Relaxed surfaces of TiRu7O16 (Immm)

Miller indices refer to the conventional cell with roughly a = 6.4 Å, b = 6.4 Å, c = 12.4 Å. A slab's termination, or an adsorbate's site, needn't be the most stable one. Unless it was free, the lattice is the bulk crystal's, which may come from another functional.

A (100) slab with O added as an adsorbate (49 O, 21 Ru and 3 Ti atoms), relaxed in RPBE with the first 44 atoms held:
73
Lattice="6.5116 0 0 0 12.3743 0 0 0 23.7775" pbc="T T F"
O 0 3.105 6.068
O 0 9.269 6.068
O 0 0 6.255
O 0 6.187 6.268
Ru 0 1.586 7.289
O 2.023 1.565 7.338
O 4.488 1.565 7.338
Ru 0 4.599 7.289
O 2.008 4.682 7.253
O 4.504 4.682 7.253
O 2.008 7.693 7.253
O 4.504 7.693 7.253
Ru 0 7.775 7.289
Ru 0 10.788 7.289
O 2.023 10.809 7.338
O 4.488 10.809 7.338
Ru 3.256 0 7.493
Ru 3.256 3.137 7.506
Ru 3.256 9.237 7.506
Ti 3.256 6.187 7.556
O 0 0 8.614
O 0 3.104 8.663
O 0 6.187 8.656
O 0 9.271 8.663
O 3.256 0 9.384
O 3.256 3.078 9.379
O 3.256 6.187 9.365
O 3.256 9.296 9.379
Ti 0 0 10.639
O 1.285 1.509 10.639
Ru 3.256 1.545 10.639
O 5.227 1.509 10.639
Ru 0 3.071 10.639
O 1.268 4.633 10.639
Ru 3.256 4.618 10.639
O 5.243 4.633 10.639
Ru 0 6.187 10.639
O 1.268 7.742 10.639
O 5.243 7.742 10.639
Ru 3.256 7.756 10.639
Ru 0 9.303 10.639
Ru 3.256 10.829 10.639
O 1.285 10.865 10.639
O 5.227 10.865 10.639
O 3.256 0 11.936
O 3.256 3.085 11.886
O 3.256 6.187 11.904
O 3.256 9.289 11.886
O 0 0 12.628
O 0 3.088 12.613
O 0 6.187 12.612
O 0 9.286 12.613
Ti 3.256 6.187 13.719
Ru 3.256 3.147 13.754
Ru 3.256 9.228 13.754
Ru 0 1.554 13.938
O 2.019 1.578 13.91
O 4.492 1.578 13.91
Ru 0 10.82 13.938
O 2.019 10.796 13.91
O 4.492 10.796 13.91
Ru 0 4.726 14.009
O 2.002 4.713 14.028
O 4.51 4.713 14.028
Ru 0 7.648 14.009
O 2.002 7.662 14.028
O 4.51 7.662 14.028
Ru 3.256 0 14.111
O 0 3.129 15.01
O 0 9.245 15.01
O 0 0 15.05
O 0 6.187 15.285
O 3.256 0 15.818

A (100) slab (48 O, 21 Ru and 3 Ti atoms), relaxed in RPBE with the first 44 atoms held:
72
Lattice="6.5116 0 0 0 12.3743 0 0 0 23.7775" pbc="T T F"
O 0 3.105 6.068
O 0 9.269 6.068
O 0 0 6.255
O 0 6.187 6.268
Ru 0 1.586 7.289
O 2.023 1.565 7.338
O 4.488 1.565 7.338
Ru 0 4.599 7.289
O 2.008 4.682 7.253
O 4.504 4.682 7.253
O 2.008 7.693 7.253
O 4.504 7.693 7.253
Ru 0 7.775 7.289
Ru 0 10.788 7.289
O 2.023 10.809 7.338
O 4.488 10.809 7.338
Ru 3.256 0 7.493
Ru 3.256 3.137 7.506
Ru 3.256 9.237 7.506
Ti 3.256 6.187 7.556
O 0 0 8.614
O 0 3.104 8.663
O 0 6.187 8.656
O 0 9.271 8.663
O 3.256 0 9.384
O 3.256 3.078 9.379
O 3.256 6.187 9.365
O 3.256 9.296 9.379
Ti 0 0 10.639
O 1.285 1.509 10.639
Ru 3.256 1.545 10.639
O 5.227 1.509 10.639
Ru 0 3.071 10.639
O 1.268 4.633 10.639
Ru 3.256 4.618 10.639
O 5.243 4.633 10.639
Ru 0 6.187 10.639
O 1.268 7.742 10.639
O 5.243 7.742 10.639
Ru 3.256 7.756 10.639
Ru 0 9.303 10.639
Ru 3.256 10.829 10.639
O 1.285 10.865 10.639
O 5.227 10.865 10.639
O 3.256 0 11.894
O 3.256 3.081 11.901
O 3.256 6.187 11.902
O 3.256 9.294 11.901
O 0 3.086 12.623
O 0 6.187 12.605
O 0 9.288 12.623
O 0 0 12.653
Ti 3.256 6.187 13.718
Ru 3.256 0 13.785
Ru 3.256 3.152 13.777
Ru 3.256 9.223 13.777
O 2.027 1.564 13.941
O 4.484 1.564 13.941
O 2.027 10.811 13.941
O 4.484 10.811 13.941
Ru 0 1.564 13.977
Ru 0 4.735 14.01
O 2.004 4.716 14.033
O 4.508 4.716 14.033
Ru 0 7.639 14.01
O 2.004 7.658 14.033
O 4.508 7.658 14.033
Ru 0 10.81 13.977
O 0 3.141 15.031
O 0 9.233 15.031
O 0 0 15.086
O 0 6.187 15.296

A (100) slab with CO added as an adsorbate (1 C, 49 O, 21 Ru and 3 Ti atoms), relaxed in RPBE with the first 44 atoms held:
74
Lattice="6.5116 0 0 0 12.3743 0 0 0 23.7775" pbc="T T F"
O 0 3.105 6.068
O 0 9.269 6.068
O 0 0 6.255
O 0 6.187 6.268
Ru 0 1.586 7.289
O 2.023 1.565 7.338
O 4.488 1.565 7.338
Ru 0 4.599 7.289
O 2.008 4.682 7.253
O 4.504 4.682 7.253
O 2.008 7.693 7.253
O 4.504 7.693 7.253
Ru 0 7.775 7.289
Ru 0 10.788 7.289
O 2.023 10.809 7.338
O 4.488 10.809 7.338
Ru 3.256 0 7.493
Ru 3.256 3.137 7.506
Ru 3.256 9.237 7.506
Ti 3.256 6.187 7.556
O 0 0 8.614
O 0 3.104 8.663
O 0 6.187 8.656
O 0 9.271 8.663
O 3.256 0 9.384
O 3.256 3.078 9.379
O 3.256 6.187 9.365
O 3.256 9.296 9.379
Ti 0 0 10.639
O 1.285 1.509 10.639
Ru 3.256 1.545 10.639
O 5.227 1.509 10.639
Ru 0 3.071 10.639
O 1.268 4.633 10.639
Ru 3.256 4.618 10.639
O 5.243 4.633 10.639
Ru 0 6.187 10.639
O 1.268 7.742 10.639
O 5.243 7.742 10.639
Ru 3.256 7.756 10.639
Ru 0 9.303 10.639
Ru 3.256 10.829 10.639
O 1.285 10.865 10.639
O 5.227 10.865 10.639
O 3.256 0 11.905
O 3.256 3.083 11.884
O 3.256 6.187 11.915
O 3.256 9.292 11.884
O 0 3.112 12.609
O 0 6.187 12.62
O 0 9.263 12.609
O 0 0 12.655
Ru 3.256 3.136 13.748
Ti 3.256 6.187 13.72
Ru 3.256 9.238 13.748
O 2.001 1.605 13.947
O 4.51 1.605 13.947
O 2.001 10.769 13.947
O 4.51 10.769 13.947
Ru 3.256 0 14.002
Ru 0 1.595 13.978
Ru 0 4.599 13.988
O 2.006 4.68 14.017
O 4.505 4.68 14.017
O 2.006 7.694 14.017
O 4.505 7.694 14.017
Ru 0 7.775 13.988
Ru 0 10.779 13.978
O 6.511 0 15.014
O -0.001 6.187 15.007
O -0.001 3.113 15.213
O -0.001 9.262 15.213
C 3.258 0 15.911
O 3.262 0 17.066
